Relaxed surfaces of CsBaVSe4 (P21/m)

Miller indices refer to the conventional cell with roughly a = 7.2 Å, b = 7.2 Å, c = 10.2 Å, beta = 108.1°. A slab's termination, or an adsorbate's site, needn't be the most stable one. Unless it was free, the lattice is the bulk crystal's, which may come from another functional.

A (10-1) slab (4 Ba, 4 Cs, 16 Se and 4 V atoms), relaxed in r2SCAN+rVV10:
28
Lattice="7.0991 0 0 0 10.0349 0 0 0 26.7508" pbc="T T F"
Ba 5.324 1.569 8.351
Se 3.6 8.898 8.369
Se 7.048 8.898 8.369
Se 5.324 4.793 8.742
Cs 1.775 5.81 8.78
Se 1.775 2.095 8.851
V 1.775 9.858 9.269
V 5.324 4.454 10.974
Se 5.324 2.205 11.479
Se 1.775 9.427 11.508
Cs 5.324 8.602 11.777
Se 0.028 5.384 11.965
Se 3.522 5.384 11.965
Ba 1.775 2.54 12.122
Ba 5.324 3.983 14.628
Se 3.577 1.139 14.786
Se 7.071 1.139 14.786
Cs 1.775 7.956 14.974
Se 5.324 7.131 15.242
Se 1.775 4.319 15.272
V 1.775 2.069 15.776
V 5.324 6.701 17.482
Se 5.324 4.429 17.9
Cs 5.324 0.713 17.971
Se 1.775 1.73 18.009
Ba 1.775 4.954 18.399
Se 0.051 7.66 18.382
Se 3.499 7.66 18.382

A (101) slab (6 Ba, 6 Cs, 24 Se and 6 V atoms), relaxed in r2SCAN+rVV10:
42
Lattice="7.0991 0 0 0 14.0107 0 0 0 28.9493" pbc="T T F"
Se 5.324 7.931 8.045
Se 3.577 4.406 8.456
Se 7.072 4.406 8.456
Ba 1.775 7.301 8.779
Se 5.324 11.466 9.419
Cs 5.324 1.194 9.549
V 1.775 3.823 9.673
V 5.324 9.271 9.883
Se 1.775 1.61 10.168
Cs 1.775 11.797 10.421
Ba 5.324 5.762 10.95
Se 0.039 8.692 11.155
Se 3.511 8.692 11.155
Se 1.775 5.163 11.559
Se 5.324 2.977 12.719
Se 3.586 13.474 13.101
Se 7.062 13.474 13.101
Ba 1.775 2.418 13.333
Cs 5.324 10.242 14.057
Se 5.324 6.48 14.157
V 1.775 12.913 14.337
V 5.324 4.274 14.612
Se 1.775 10.706 14.792
Cs 1.775 6.945 14.893
Ba 5.324 0.758 15.616
Se 0.037 3.713 15.848
Se 3.513 3.713 15.848
Se 1.775 0.199 16.231
Se 5.324 12.024 17.39
Se 3.588 8.495 17.794
Se 7.06 8.495 17.794
Ba 1.775 11.424 17.999
Cs 5.324 5.39 18.528
Se 5.324 1.566 18.782
V 1.775 7.916 19.066
V 5.324 13.364 19.276
Cs 1.775 1.982 19.401
Se 1.775 5.721 19.531
Ba 5.324 9.886 20.17
Se 0.027 12.78 20.493
Se 3.522 12.78 20.493
Se 1.775 9.256 20.904

A (20-1) slab (8 Ba, 8 Cs, 32 Se and 8 V atoms), relaxed in r2SCAN+rVV10:
56
Lattice="7.0991 0 0 0 19.0063 0 0 0 32.153" pbc="T T F"
Se 3.586 6.732 8.262
Se 7.063 6.732 8.262
Ba 5.324 9.303 9.094
V 1.775 7.334 9.428
Se 1.775 9.63 9.768
Se 5.324 12.237 10.533
Cs 1.775 13.2 10.875
Cs 5.324 5.451 11.21
Se 1.775 6.22 11.444
Se 3.596 16.262 11.578
Se 7.052 16.262 11.578
Se 5.324 8.903 12.296
Ba 5.324 18.834 12.381
V 5.324 11.199 12.533
V 1.775 16.905 12.731
Se 1.775 0.19 13.04
Ba 1.775 9.023 12.992
Se 5.324 2.795 13.744
Se 0.028 11.769 13.77
Se 3.522 11.769 13.77
Cs 1.775 3.798 14.142
Cs 5.324 14.898 14.652
Se 1.775 15.808 14.73
Se 3.573 6.864 15.145
Se 7.076 6.864 15.145
Se 5.324 18.5 15.566
V 5.324 1.782 15.782
Ba 5.324 9.631 15.86
Ba 1.775 18.605 16.293
V 1.775 7.447 16.371
Se 1.775 9.736 16.587
Se 0.023 2.366 17.008
Se 3.526 2.366 17.008
Se 5.324 12.427 17.423
Cs 1.775 13.338 17.501
Cs 5.324 5.431 18.011
Se 1.775 6.434 18.409
Se 3.577 16.467 18.383
Se 7.071 16.467 18.383
Se 5.324 9.039 19.113
Ba 5.324 0.206 19.161
V 5.324 11.331 19.422
V 1.775 17.037 19.62
Ba 1.775 9.401 19.772
Se 1.775 0.326 19.857
Se 0.047 11.974 20.575
Se 3.503 11.974 20.575
Se 5.324 3.009 20.709
Cs 1.775 3.779 20.943
Cs 5.324 15.036 21.278
Se 1.775 15.999 21.62
Se 5.324 18.605 22.385
V 5.324 1.896 22.725
Ba 1.775 18.933 23.059
Se 0.036 2.497 23.891
Se 3.513 2.497 23.891

A (102) slab (8 Ba, 8 Cs, 32 Se and 8 V atoms), relaxed in r2SCAN+rVV10:
56
Lattice="7.0991 0 0 0 19.5259 0 0 0 30.0295" pbc="T T F"
Se 3.581 3.036 8.208
Se 7.067 3.036 8.208
Se 5.324 6.545 8.619
Cs 5.324 19.216 8.555
Ba 1.775 5.757 9.187
Se 1.775 19.452 9.196
V 1.775 2.181 9.254
V 5.324 7.411 10.719
Se 5.324 9.655 10.776
Ba 5.324 3.752 10.95
Se 1.775 3.017 11.412
Se 3.585 16.583 11.441
Se 7.064 16.583 11.441
Se 0.039 6.552 11.821
Se 3.511 6.552 11.821
Cs 1.775 9.734 11.831
Cs 5.324 13.173 11.924
Se 5.324 0.609 11.993
Ba 1.775 19.426 12.439
Se 1.775 13.493 12.516
V 1.775 15.758 12.499
V 5.324 1.414 14.143
Se 5.324 3.665 14.237
Ba 5.324 17.276 14.221
Se 1.775 16.618 14.646
Se 3.586 10.751 14.827
Se 7.062 10.751 14.827
Cs 1.775 3.945 15.042
Cs 5.324 7.376 14.988
Se 0.037 0.57 15.202
Se 3.513 0.57 15.202
Se 5.324 14.229 15.383
Se 1.775 7.656 15.793
Ba 1.775 13.571 15.809
V 1.775 9.907 15.886
V 5.324 15.089 17.531
Se 5.324 17.355 17.513
Ba 5.324 11.422 17.591
Se 1.775 10.712 18.036
Cs 1.775 17.674 18.105
Cs 5.324 1.587 18.198
Se 3.588 4.77 18.209
Se 7.06 4.77 18.209
Se 5.324 8.305 18.618
Se 0.035 14.265 18.589
Se 3.514 14.265 18.589
Ba 1.775 7.569 19.079
Se 1.775 1.667 19.253
V 1.775 3.91 19.311
Ba 5.324 5.565 20.842
V 5.324 9.14 20.775
Se 5.324 11.395 20.834
Se 1.775 4.776 21.411
Cs 1.775 11.631 21.474
Se 0.032 8.285 21.821
Se 3.518 8.285 21.821
